Relaxed crystal structures

KMo4S8 (P-6m2), relaxed in r2SCAN:
{"group": "P-6m2", "cell": {"a": 6.443, "c": 8.371}, "sites": [["K", "1b", 0, 0, 0.5], ["Mo", "1e", "2/3", "1/3", 0], ["Mo", "3j", 0.1736, 0.8264, 0], ["S", "2h", "1/3", "2/3", 0.1912], ["S", "6n", 0.8339, 0.1661, 0.1815]]}

LiMo4S8 (P-6m2), relaxed in r2SCAN:
{"group": "P-6m2", "cell": {"a": 6.413, "c": 7.022}, "sites": [["Li", "1b", 0, 0, 0.5], ["Mo", "1e", "2/3", "1/3", 0], ["Mo", "3j", 0.1697, 0.8303, 0], ["S", "2h", "1/3", "2/3", 0.2228], ["S", "6n", 0.8345, 0.1655, 0.2203]]}

NaMo4S8 (R3m), relaxed in r2SCAN:
{"group": "R3m", "cell": {"a": 6.442, "c": 22.328}, "sites": [["Na", "3a", 0, 0, 0.1667], ["Mo", "3a", 0, 0, 0.3329], ["Mo", "9b", 0.8261, 0.1739, -0.0013], ["S", "3a", 0, 0, 0.7371], ["S", "3a", 0, 0, 0.5936], ["S", "9b", 0.1654, 0.8346, 0.0671], ["S", "9b", 0.1657, 0.8343, 0.9309]]}

NaRh4S8 (R3m), relaxed in r2SCAN:
{"group": "R3m", "cell": {"a": 6.885, "c": 20.726}, "sites": [["Na", "3a", 0, 0, 0.1667], ["Rh", "3a", 0, 0, 0.3369], ["Rh", "9b", 0.8436, 0.1564, -0.0044], ["S", "3a", 0, 0, 0.7158], ["S", "3a", 0, 0, 0.9263], ["S", "9b", 0.1651, 0.8349, 0.0624], ["S", "9b", 0.4963, 0.5037, 0.9383]]}
